Relaxed point defects in Cu2HgIn2S5 (Cm)

Each is one defect in a periodic cell, named by the atoms that it adds and removes. Nearby atoms may have rearranged, and its site needn't be the most stable one. Unless it was free, the lattice is the bulk crystal's, which may come from another functional.

One interstitial H atom (Cu10HHg5In10S25, charge +1), relaxed in r2SCAN:
51
Lattice="-1.4959 7.9321 5.3887 8.8516 1.983 5.4122 2.9917 3.966 -10.7775" pbc="T T T"
In 4.103 5.957 -7.485
S 1.825 5.876 -6.537
In 7.866 5.986 -6.382
H 1.69 9.038 -6.056
S 5.564 5.956 -5.455
Cu 1.533 3.945 -5.334
Cu 1.403 7.409 -5
S 9.644 5.987 -4.688
Cu 5.176 3.971 -4.323
Cu 5.181 7.932 -4.335
S 2.997 3.977 -3.569
S 2.999 11.907 -3.566
S 3.009 7.932 -3.546
Hg 9.162 7.983 -3.109
S 6.641 3.994 -2.534
S 6.621 7.942 -2.521
S 6.592 11.909 -2.494
In 2.595 2.008 -2.089
In 2.595 5.933 -2.07
In 2.568 9.934 -2.087
S 0.335 2.043 -1.1
S 0.335 5.978 -1.089
S 0.328 9.91 -1.076
In 6.368 5.957 -0.996
In 6.367 9.905 -0.99
S 4.083 1.99 -0.066
S 4.074 5.964 -0.052
S 4.069 9.93 -0.073
Cu 0.053 4.016 0.023
Cu 0.047 7.943 0.034
Cu 0.021 0.143 0.105
S 8.155 5.983 0.693
S 8.121 9.962 0.737
Cu 3.687 3.972 1.065
Cu 3.688 7.954 1.066
S 1.495 3.965 1.804
S 1.502 7.969 1.805
Hg 7.725 4.02 2.295
Hg 7.716 7.927 2.316
Hg 7.728 11.995 2.328
S 5.145 3.983 2.862
S 5.144 7.954 2.868
In 1.226 5.968 3.231
In 4.891 5.965 4.373
In 4.882 9.952 4.369
S 2.584 5.955 5.325
S 6.682 5.958 6.074
S 6.67 9.981 6.069
Cu 2.183 7.943 6.447
Hg 6.018 7.968 7.459
S 7.702 8.269 9.481

One interstitial H atom (Cu10HHg5In10S25, charge -1), relaxed in r2SCAN:
51
Lattice="-1.4959 7.9321 5.3887 8.8516 1.983 5.4122 2.9917 3.966 -10.7775" pbc="T T T"
In 4.031 5.951 -7.502
In 7.801 6.258 -6.286
S 5.446 5.908 -5.459
Cu 1.527 3.971 -5.411
Cu 1.529 11.881 -5.36
H 7.574 7.939 -5.341
S 9.684 5.916 -4.675
Cu 5.092 7.948 -4.357
Cu 5.126 3.916 -4.343
S 2.938 3.938 -3.602
S 2.905 7.95 -3.607
S 2.96 11.899 -3.572
Hg 9.26 7.991 -3.19
S 6.602 7.967 -2.562
S 6.59 3.936 -2.541
S 6.551 12.028 -2.432
In 2.519 5.95 -2.179
In 2.528 1.949 -2.144
In 2.539 9.915 -2.107
In 6.341 5.968 -1.064
S 10.633 7.945 -1.094
S 10.615 11.897 -1.111
In 6.328 9.96 -1.047
S 4.019 5.968 -0.17
S 4.02 1.956 -0.137
S 4.033 9.868 -0.081
Cu 0.039 3.963 0.024
Cu 0.018 7.885 -0.028
Cu 10.298 9.928 0.03
S 8.139 5.979 0.621
S 8.079 9.885 0.687
Cu 3.639 3.978 0.913
Cu 3.658 7.888 1.096
S 1.494 3.961 1.803
S 1.443 7.906 1.769
Hg 7.743 3.993 2.211
Hg 7.562 7.903 2.276
Hg 7.683 11.894 2.26
S 5.183 3.964 2.587
S 5.057 7.794 2.928
In 1.027 5.945 3.266
S 9.137 7.898 4.246
S 9.14 3.949 4.29
In 4.839 9.844 4.343
S 9.139 11.876 4.299
In 4.817 5.644 4.489
S 2.457 6.003 5.312
S 6.64 9.908 6.022
S 6.686 6.057 6.099
Cu 2.17 7.965 6.502
Hg 6.065 8.009 7.686
